Relaxed structures: P-62m Pd2Ge(10-11) on Fm-3m Na2S(110)

2 cells of Pd2Ge(10-11) on 3 of Na2S(110), with [1-210] along [001]; the film is strained by +1.8% and −2.9% in the plane and +1.4% along its normal. The learned potential PET-MAD placed the film on the substrate, for up to three pairs of terminations. DFT then relaxed up to 6 Å on each side of the interface, with the rest of the substrate held and the rest of the film rigid, and the same atoms of each slab alone.

The interface (24 Ge, 48 Na, 48 Pd and 24 S atoms), relaxed in r2SCAN+rVV10:
144
Lattice="0 6.4759 0 -13.7374 0 0 0 0 43.2" pbc="T T F"
Na -13.734 1.747 7.109
Na -9.155 1.747 7.109
Na -4.576 1.747 7.109
S -11.443 3.237 7.138
S -6.864 3.237 7.138
S -2.285 3.237 7.138
Na -13.733 4.723 7.116
Na -9.154 4.723 7.116
Na -4.575 4.723 7.116
S -9.159 0.001 9.29
S -4.579 0.001 9.29
S 0 0.001 9.29
Na -11.447 1.627 9.37
Na -6.868 1.627 9.37
Na -2.289 1.627 9.37
Na -11.448 4.849 9.368
Na -6.869 4.849 9.368
Na -2.29 4.849 9.368
Na -9.158 1.619 11.639
Na -4.579 1.619 11.639
Na 0 1.619 11.639
S -11.448 3.238 11.639
S -6.869 3.238 11.639
S -2.29 3.238 11.639
Na -9.158 4.857 11.639
Na -4.579 4.857 11.639
Na 0 4.857 11.639
S -9.158 0 13.928
S -4.579 0 13.928
S 0 0 13.928
Na -11.448 1.619 13.928
Na -6.869 1.619 13.928
Na -2.29 1.619 13.928
Na -11.448 4.857 13.928
Na -6.869 4.857 13.928
Na -2.29 4.857 13.928
Na -9.158 1.619 16.218
Na -4.579 1.619 16.218
Na 0 1.619 16.218
S -11.448 3.238 16.218
S -6.869 3.238 16.218
S -2.29 3.238 16.218
Na -9.158 4.857 16.218
Na -4.579 4.857 16.218
Na 0 4.857 16.218
S -9.158 0 18.508
S -4.579 0 18.508
S 0 0 18.508
Na -11.448 1.619 18.508
Na -6.869 1.619 18.508
Na -2.29 1.619 18.508
Na -11.448 4.857 18.508
Na -6.869 4.857 18.508
Na -2.29 4.857 18.508
Na -13.695 1.642 20.706
S -6.865 3.24 20.748
S -2.271 3.312 20.734
Na -4.465 4.913 20.73
Na -0.006 4.877 20.715
Na -4.666 1.723 20.773
Na -9.036 1.531 20.881
S -11.472 3.131 20.894
Na -9.253 4.717 20.93
Na -2.207 1.512 22.62
Na -6.519 4.901 22.764
S -0.11 0.009 22.924
S -4.547 0.228 23.058
Na -11.317 1.167 23.073
S -8.885 6.177 23.22
Na -12.546 4.14 23.404
Na -2.381 4.8 23.4
Na -6.954 1.614 23.773
Pd -3.755 1.889 24.814
Pd -10.386 5.248 24.844
Pd -0.617 1.22 25.084
Pd -7.671 4.77 25.185
Pd -5.007 5.836 25.432
Pd -11.803 2.558 25.74
Ge -5.336 3.469 25.734
Ge -12.129 0.145 25.883
Ge -9.523 3.332 26.047
Ge -2.69 0.049 26.072
Pd -9.534 0.879 26.282
Pd -2.832 4.041 26.279
Ge -0.308 3.288 26.454
Ge -6.999 0.164 26.751
Pd -7.298 2.567 26.905
Pd -0.471 5.632 26.969
Pd -11.559 4.737 27.404
Pd -4.735 1.417 27.461
Pd -1.862 1.79 27.637
Pd -8.729 5.091 27.774
Pd -5.805 4.737 27.99
Pd -12.756 1.409 28.074
Pd -10.074 2.547 28.459
Pd -3.176 5.767 28.494
Ge -3.494 3.344 28.737
Ge -10.381 0.15 28.764
Ge -0.953 0.111 29.23
Pd -7.78 0.838 29.218
Ge -7.82 3.367 29.23
Pd -0.965 4.005 29.228
Ge -12.085 3.347 29.648
Ge -5.173 0.131 29.722
Pd -5.546 2.557 29.897
Pd -12.422 5.741 29.904
Pd -2.897 1.434 30.408
Pd -9.765 4.672 30.408
Pd -13.73 1.845 30.733
Pd -6.862 5.082 30.733
Pd -10.803 1.426 31.04
Pd -3.934 4.664 31.04
Pd -8.176 2.519 31.55
Pd -1.307 5.757 31.55
Ge -8.523 0.121 31.755
Ge -1.654 3.359 31.755
Ge -12.748 0.104 32.222
Pd -5.893 0.813 32.22
Ge -5.879 3.342 32.222
Pd -12.761 4.051 32.22
Ge -3.34 0.16 32.701
Ge -10.208 3.398 32.701
Pd -3.609 2.59 33.027
Pd -10.477 5.828 33.027
Pd -0.961 1.43 33.373
Pd -7.83 4.668 33.373
Pd -11.842 1.818 33.709
Pd -4.973 5.056 33.709
Pd -9.077 1.627 34.178
Pd -2.208 4.865 34.178
Pd -6.377 2.462 34.51
Pd -13.245 5.7 34.51
Ge -6.683 0.114 34.724
Ge -13.552 3.351 34.724
Pd -4.072 0.814 35.134
Pd -10.941 4.052 35.134
Ge -11.071 0.165 35.458
Ge -4.202 3.402 35.458
Ge -1.593 0.215 35.673
Pd -1.943 2.596 35.721
Ge -8.461 3.453 35.673
Pd -8.811 5.834 35.721
Pd -13.136 1.396 36.132
Pd -6.268 4.634 36.132

The strained slab of P-62m Pd2Ge(10-11) alone (24 Ge and 48 Pd atoms), relaxed in r2SCAN+rVV10:
72
Lattice="0 6.4759 0 -13.7374 0 0 0 0 25.6" pbc="T T F"
Pd -3.488 1.924 7.181
Pd -10.357 5.162 7.181
Pd -0.587 1.475 7.539
Pd -7.456 4.713 7.539
Ge -12.101 0.16 8.025
Ge -5.232 3.398 8.025
Pd -11.718 2.553 8.051
Pd -4.85 5.79 8.051
Ge -2.525 0.011 8.2
Ge -9.394 3.248 8.2
Pd -9.494 0.821 8.534
Pd -2.625 4.059 8.534
Ge -6.978 0.135 9.03
Ge -0.109 3.373 9.03
Pd -7.264 2.512 9.221
Pd -0.395 5.75 9.221
Pd -4.687 1.537 9.707
Pd -11.555 4.774 9.707
Pd -1.865 1.816 9.991
Pd -8.733 5.054 9.991
Pd -12.689 1.433 10.375
Pd -5.821 4.671 10.375
Pd -10.045 2.569 10.688
Pd -3.177 5.807 10.688
Ge -10.352 0.161 11.007
Ge -3.483 3.398 11.007
Ge -0.942 0.128 11.516
Pd -7.799 0.82 11.498
Ge -7.811 3.366 11.516
Pd -0.93 4.058 11.498
Ge -5.144 0.125 11.973
Ge -12.012 3.363 11.973
Pd -5.523 2.527 12.192
Pd -12.391 5.765 12.192
Pd -2.865 1.448 12.689
Pd -9.734 4.686 12.689
Pd -13.699 1.859 13.015
Pd -6.83 5.096 13.015
Pd -10.772 1.44 13.321
Pd -3.903 4.678 13.321
Pd -8.144 2.533 13.831
Pd -1.276 5.771 13.831
Ge -8.491 0.135 14.036
Ge -1.622 3.373 14.036
Ge -12.716 0.118 14.503
Pd -5.861 0.827 14.502
Ge -5.847 3.356 14.503
Pd -12.73 4.065 14.502
Ge -3.308 0.174 14.982
Ge -10.177 3.412 14.982
Pd -3.577 2.604 15.309
Pd -10.446 5.842 15.309
Pd -0.93 1.444 15.655
Pd -7.798 4.682 15.655
Pd -11.81 1.832 15.991
Pd -4.941 5.07 15.991
Pd -9.045 1.641 16.46
Pd -2.176 4.879 16.46
Pd -6.345 2.476 16.791
Pd -13.214 5.714 16.791
Ge -6.652 0.128 17.006
Ge -13.52 3.365 17.006
Pd -4.04 0.828 17.415
Pd -10.909 4.066 17.415
Ge -11.039 0.179 17.739
Ge -4.171 3.416 17.739
Ge -1.561 0.229 17.954
Pd -1.911 2.61 18.002
Ge -8.43 3.467 17.954
Pd -8.78 5.848 18.002
Pd -13.105 1.41 18.413
Pd -6.236 4.648 18.413

The interface (24 Ge, 48 Na, 48 Pd and 24 S atoms), relaxed in r2SCAN+rVV10:
144
Lattice="0 6.4759 0 -13.7374 0 0 0 0 43.2" pbc="T T F"
Na -13.734 1.747 7.024
Na -9.155 1.747 7.024
Na -4.576 1.747 7.024
Na -13.733 4.723 7.03
Na -9.154 4.723 7.03
Na -4.575 4.723 7.03
S -11.443 3.237 7.053
S -6.864 3.237 7.053
S -2.285 3.237 7.053
S -9.159 0.001 9.205
S -4.579 0.001 9.205
S 0 0.001 9.205
Na -11.447 1.627 9.285
Na -6.868 1.627 9.285
Na -2.289 1.627 9.285
Na -11.448 4.849 9.282
Na -6.869 4.849 9.282
Na -2.29 4.849 9.282
Na -9.158 1.619 11.553
Na -4.579 1.619 11.553
Na 0 1.619 11.553
S -11.448 3.238 11.553
S -6.869 3.238 11.553
S -2.29 3.238 11.553
Na -9.158 4.857 11.553
Na -4.579 4.857 11.553
Na 0 4.857 11.553
S -9.158 0 13.843
S -4.579 0 13.843
S 0 0 13.843
Na -11.448 1.619 13.843
Na -6.869 1.619 13.843
Na -2.29 1.619 13.843
Na -11.448 4.857 13.843
Na -6.869 4.857 13.843
Na -2.29 4.857 13.843
Na -9.158 1.619 16.132
Na -4.579 1.619 16.132
Na 0 1.619 16.132
S -11.448 3.238 16.132
S -6.869 3.238 16.132
S -2.29 3.238 16.132
Na -9.158 4.857 16.132
Na -4.579 4.857 16.132
Na 0 4.857 16.132
S -9.158 0 18.422
S -4.579 0 18.422
S 0 0 18.422
Na -11.448 1.619 18.422
Na -6.869 1.619 18.422
Na -2.29 1.619 18.422
Na -11.448 4.857 18.422
Na -6.869 4.857 18.422
Na -2.29 4.857 18.422
Na -4.611 1.692 20.63
S -6.866 3.206 20.648
Na -4.492 4.877 20.622
Na -9.072 1.569 20.74
Na -0.049 1.701 20.693
S -2.298 3.306 20.73
Na -9.2 4.773 20.71
Na -13.711 4.87 20.717
S -11.43 3.212 20.758
Na -6.652 4.993 22.541
S -4.616 0.137 22.807
S -0.008 0.092 22.842
Na -11.352 1.426 22.886
S -9.045 6.299 23.04
Na -2.586 1.894 23.081
Na -2.269 5.082 23.078
Na -11.496 4.742 23.275
Na -6.932 1.684 23.396
Pd -8.029 4.961 24.833
Pd -0.607 1.182 24.925
Pd -5.057 5.787 25.113
Pd -11.869 2.536 25.457
Pd -9.541 0.842 25.643
Ge -5.186 3.426 25.604
Ge -9.639 3.372 25.668
Ge -2.767 0.071 25.783
Ge -11.999 0.158 25.795
Pd -2.798 4.059 25.955
Ge -0.331 3.281 26.231
Ge -7.077 0.203 26.383
Pd -7.363 2.631 26.457
Pd -0.489 5.618 26.698
Pd -4.794 1.396 27.008
Pd -11.617 4.643 27.116
Pd -1.971 1.786 27.353
Pd -8.839 5.09 27.451
Pd -5.956 4.808 27.663
Pd -12.894 1.461 27.782
Pd -10.13 2.441 28.047
Pd -3.298 5.751 28.177
Ge -3.576 3.334 28.425
Ge -10.439 0.094 28.523
Pd -7.816 0.823 28.834
Ge -1.06 0.089 28.909
Ge -7.906 3.342 28.858
Pd -1.053 3.984 28.916
Ge -5.251 0.125 29.444
Ge -12.115 3.319 29.368
Pd -5.63 2.547 29.529
Pd -12.512 5.724 29.584
Pd -2.986 1.423 30.085
Pd -9.876 4.57 30.103
Pd -0.065 1.821 30.404
Pd -6.934 5.059 30.404
Pd -10.918 1.412 30.73
Pd -4.05 4.65 30.73
Pd -8.256 2.491 31.189
Pd -1.387 5.729 31.189
Ge -8.614 0.088 31.43
Ge -1.745 3.326 31.43
Ge -12.848 0.082 31.901
Pd -5.98 0.765 31.916
Ge -5.979 3.319 31.901
Pd -12.849 4.003 31.916
Ge -3.408 0.111 32.398
Ge -10.276 3.349 32.398
Pd -3.73 2.53 32.68
Pd -10.598 5.768 32.68
Pd -1.07 1.388 33.045
Pd -7.939 4.626 33.045
Pd -11.892 1.753 33.426
Pd -5.023 4.991 33.426
Pd -9.057 1.479 33.687
Pd -2.189 4.717 33.687
Pd -6.488 2.439 34.178
Pd -13.357 5.677 34.178
Ge -6.744 0.059 34.432
Ge -13.613 3.297 34.432
Pd -4.233 0.797 34.82
Pd -11.102 4.035 34.82
Ge -4.33 3.234 35.153
Ge -11.199 6.472 35.153
Ge -1.646 0.138 35.362
Pd -2.014 2.534 35.41
Ge -8.515 3.376 35.362
Pd -8.883 5.772 35.41
Pd -13.176 1.363 35.873
Pd -6.308 4.601 35.873
Pd -10.236 1.89 36.219
Pd -3.367 5.128 36.219

The strained slab of P-62m Pd2Ge(10-11) alone (24 Ge and 48 Pd atoms), relaxed in r2SCAN+rVV10:
72
Lattice="0 6.4759 0 -13.7374 0 0 0 0 25.6" pbc="T T F"
Pd -0.665 1.394 7.157
Pd -7.534 4.634 7.159
Ge -12.166 0.179 7.631
Pd -11.832 2.566 7.598
Ge -5.297 3.413 7.631
Pd -4.961 5.799 7.598
Ge -2.701 0.126 7.883
Ge -9.572 3.368 7.886
Pd -9.713 0.775 8.177
Pd -2.84 4.012 8.173
Ge -7.066 0.106 8.61
Ge -0.204 3.344 8.606
Pd -7.377 2.458 8.781
Pd -0.505 5.696 8.783
Pd -4.683 1.583 9.144
Pd -11.547 4.826 9.143
Pd -1.901 1.81 9.611
Pd -8.766 5.05 9.613
Pd -12.767 1.421 9.962
Pd -5.895 4.653 9.963
Pd -10.141 2.56 10.303
Pd -3.272 5.795 10.302
Ge -10.404 0.133 10.63
Ge -3.537 3.369 10.627
Ge -0.998 0.085 11.085
Pd -7.843 0.796 11.075
Ge -7.866 3.323 11.085
Pd -0.974 4.033 11.073
Ge -5.221 0.1 11.588
Ge -12.091 3.339 11.587
Pd -5.582 2.488 11.761
Pd -12.451 5.728 11.759
Pd -2.947 1.405 12.287
Pd -9.817 4.644 12.287
Pd -0.029 1.825 12.593
Pd -6.898 5.063 12.593
Pd -10.882 1.416 12.919
Pd -4.014 4.654 12.919
Pd -8.22 2.495 13.379
Pd -1.351 5.733 13.379
Ge -8.578 0.092 13.619
Ge -1.709 3.33 13.619
Ge -12.812 0.085 14.09
Pd -5.944 0.769 14.105
Ge -5.944 3.323 14.09
Pd -12.813 4.006 14.105
Ge -3.372 0.115 14.587
Ge -10.241 3.353 14.587
Pd -3.694 2.534 14.869
Pd -10.562 5.771 14.869
Pd -1.034 1.392 15.234
Pd -7.903 4.63 15.234
Pd -11.856 1.757 15.616
Pd -4.987 4.995 15.616
Pd -9.021 1.483 15.876
Pd -2.153 4.721 15.876
Pd -6.452 2.443 16.367
Pd -13.321 5.681 16.367
Ge -6.708 0.062 16.621
Ge -13.577 3.301 16.621
Pd -4.197 0.801 17.009
Pd -11.066 4.039 17.009
Ge -11.163 0 17.343
Ge -4.295 3.238 17.343
Ge -1.61 0.142 17.551
Pd -1.978 2.538 17.599
Ge -8.479 3.38 17.551
Pd -8.847 5.776 17.599
Pd -13.14 1.367 18.062
Pd -6.272 4.604 18.062
Pd -10.2 1.894 18.408
Pd -3.331 5.132 18.408

The interface (24 Ge, 48 Na, 48 Pd and 24 S atoms), relaxed in r2SCAN+rVV10:
144
Lattice="0 6.4759 0 -13.7374 0 0 0 0 43.2" pbc="T T F"
Na -13.734 1.747 7.092
Na -9.155 1.747 7.092
Na -4.576 1.747 7.092
S -11.443 3.237 7.121
S -6.864 3.237 7.121
S -2.285 3.237 7.121
Na -13.733 4.723 7.099
Na -9.154 4.723 7.099
Na -4.575 4.723 7.099
S -9.159 0.001 9.273
S -4.579 0.001 9.273
S 0 0.001 9.273
Na -11.447 1.627 9.353
Na -6.868 1.627 9.353
Na -2.289 1.627 9.353
Na -11.448 4.849 9.351
Na -6.869 4.849 9.351
Na -2.29 4.849 9.351
Na -9.158 1.619 11.622
Na -4.579 1.619 11.622
Na 0 1.619 11.622
S -11.448 3.238 11.622
S -6.869 3.238 11.622
S -2.29 3.238 11.622
Na -9.158 4.857 11.622
Na -4.579 4.857 11.622
Na 0 4.857 11.622
S -9.158 0 13.911
S -4.579 0 13.911
S 0 0 13.911
Na -11.448 1.619 13.911
Na -6.869 1.619 13.911
Na -2.29 1.619 13.911
Na -11.448 4.857 13.911
Na -6.869 4.857 13.911
Na -2.29 4.857 13.911
Na -9.158 1.619 16.201
Na -4.579 1.619 16.201
Na 0 1.619 16.201
S -11.448 3.238 16.201
S -6.869 3.238 16.201
S -2.29 3.238 16.201
Na -9.158 4.857 16.201
Na -4.579 4.857 16.201
Na 0 4.857 16.201
S -9.158 0 18.49
S -4.579 0 18.49
S 0 0 18.49
Na -11.448 1.619 18.49
Na -6.869 1.619 18.49
Na -2.29 1.619 18.49
Na -11.448 4.857 18.49
Na -6.869 4.857 18.49
Na -2.29 4.857 18.49
Na -13.674 1.605 20.731
S -2.287 3.232 20.718
Na -0.021 4.824 20.71
Na -4.619 1.644 20.772
Na -9.164 1.674 20.763
S -11.477 3.213 20.791
Na -9.207 4.822 20.776
Na -4.541 4.825 20.76
S -6.852 3.252 20.858
Na -2.172 1.482 22.731
S -9.213 0.047 22.869
S -4.433 6.45 23.036
S -0.048 6.397 22.959
Na -11.723 4.688 23.105
Na -2.203 4.701 23.134
Na -6.861 4.99 23.073
Na -11.526 1.472 23.217
Na -6.862 1.771 23.398
Pd -9.9 5.598 25.031
Ge -3.305 0.126 25.247
Pd -2.942 2.497 25.257
Pd -0.7 0.664 25.377
Ge -0.646 3.215 25.374
Ge -9.936 3.22 25.46
Ge -7.694 6.408 25.689
Pd -7.586 3.941 25.795
Ge -11.947 0.035 26.125
Pd -12.179 2.45 26.232
Ge -5.104 3.266 26.152
Pd -5.38 5.675 26.298
Pd -2.708 4.73 26.703
Pd -9.631 1.23 26.863
Pd -13.637 4.926 27.021
Pd -6.792 1.676 27.114
Pd -10.797 4.643 27.447
Pd -3.976 1.357 27.481
Pd -1.282 2.382 27.755
Pd -8.131 5.621 28.022
Ge -1.511 6.467 28.144
Ge -8.403 3.199 28.224
Pd -12.765 0.693 28.577
Ge -12.798 3.225 28.595
Pd -5.842 3.917 28.614
Ge -5.858 6.449 28.637
Ge -3.226 3.228 29.093
Ge -10.134 0.005 29.202
Pd -10.514 2.427 29.27
Pd -3.573 5.633 29.291
Pd -0.978 4.498 29.814
Pd -7.848 1.29 29.868
Pd -4.922 1.716 30.129
Pd -11.835 4.945 30.1
Pd -2.009 1.304 30.463
Pd -8.878 4.541 30.463
Pd -13.118 2.385 30.95
Pd -6.249 5.622 30.95
Ge -6.59 3.215 31.175
Ge -13.459 6.453 31.175
Pd -10.78 0.646 31.609
Ge -10.803 3.223 31.609
Pd -3.911 3.884 31.609
Ge -3.935 6.461 31.609
Ge -8.239 0.001 32.185
Ge -1.371 3.239 32.185
Pd -8.569 2.411 32.449
Pd -1.701 5.649 32.449
Pd -5.921 1.305 32.791
Pd -12.79 4.543 32.791
Pd -2.99 1.643 33.17
Pd -9.859 4.881 33.17
Pd -0.162 1.359 33.457
Pd -7.03 4.597 33.457
Pd -11.298 2.354 33.818
Pd -4.429 5.592 33.818
Ge -4.722 3.165 34.155
Ge -11.59 6.403 34.155
Pd -9.089 0.647 34.645
Pd -2.22 3.885 34.645
Ge -9.19 3.098 34.912
Ge -2.321 6.336 34.912
Pd -6.88 2.37 35.229
Ge -13.313 3.226 35.188
Pd -0.011 5.608 35.229
Ge -6.444 6.464 35.188
Pd -4.263 1.254 35.66
Pd -11.132 4.492 35.66
Pd -1.291 1.692 36.03
Pd -8.16 4.93 36.03
Pd -12.172 1.236 36.151
Pd -5.303 4.474 36.151

The strained slab of P-62m Pd2Ge(10-11) alone (24 Ge and 48 Pd atoms), relaxed in r2SCAN+rVV10:
72
Lattice="0 6.4759 0 -13.7374 0 0 0 0 25.6" pbc="T T F"
Pd -3.037 2.338 7.258
Pd -9.905 5.576 7.257
Ge -9.977 3.206 7.574
Ge -3.107 6.444 7.574
Ge -0.79 3.191 7.653
Ge -7.658 6.429 7.654
Pd -0.744 0.717 7.892
Pd -7.613 3.955 7.892
Ge -11.958 0.026 8.315
Ge -5.089 3.264 8.316
Pd -12.21 2.441 8.436
Pd -5.341 5.679 8.435
Pd -9.616 1.236 8.935
Pd -2.748 4.473 8.935
Pd -6.782 1.658 9.216
Pd -13.652 4.896 9.216
Pd -3.948 1.377 9.641
Pd -10.818 4.616 9.641
Pd -1.251 2.391 10.095
Pd -8.12 5.629 10.095
Ge -8.403 3.203 10.305
Ge -1.534 6.441 10.304
Pd -12.737 0.659 10.766
Ge -12.748 3.209 10.78
Pd -5.868 3.897 10.766
Ge -5.879 6.446 10.779
Ge -3.223 3.216 11.342
Ge -10.092 6.454 11.342
Pd -10.468 2.392 11.418
Pd -3.599 5.629 11.419
Pd -7.827 1.292 11.998
Pd -0.958 4.53 11.998
Pd -4.934 1.69 12.284
Pd -11.802 4.928 12.284
Pd -2.002 1.286 12.622
Pd -8.871 4.523 12.622
Pd -13.111 2.366 13.109
Pd -6.242 5.604 13.109
Ge -6.583 3.197 13.334
Ge -13.452 6.435 13.334
Pd -10.773 0.628 13.768
Ge -10.797 3.205 13.768
Pd -3.904 3.866 13.768
Ge -3.928 6.443 13.768
Ge -1.364 3.221 14.344
Ge -8.233 6.459 14.344
Pd -8.563 2.393 14.608
Pd -1.694 5.631 14.608
Pd -5.914 1.287 14.951
Pd -12.783 4.525 14.951
Pd -2.984 1.625 15.329
Pd -9.852 4.863 15.329
Pd -0.155 1.341 15.616
Pd -7.024 4.579 15.616
Pd -11.291 2.336 15.977
Pd -4.423 5.574 15.977
Ge -4.715 3.147 16.315
Ge -11.584 6.385 16.315
Pd -9.082 0.629 16.804
Pd -2.214 3.867 16.804
Ge -9.183 3.08 17.071
Ge -2.314 6.318 17.071
Ge -13.306 3.208 17.348
Ge -6.437 6.446 17.348
Pd -6.873 2.352 17.388
Pd -0.004 5.59 17.388
Pd -4.257 1.236 17.82
Pd -11.125 4.474 17.82
Pd -1.284 1.674 18.189
Pd -8.153 4.912 18.189
Pd -12.165 1.218 18.31
Pd -5.297 4.456 18.31
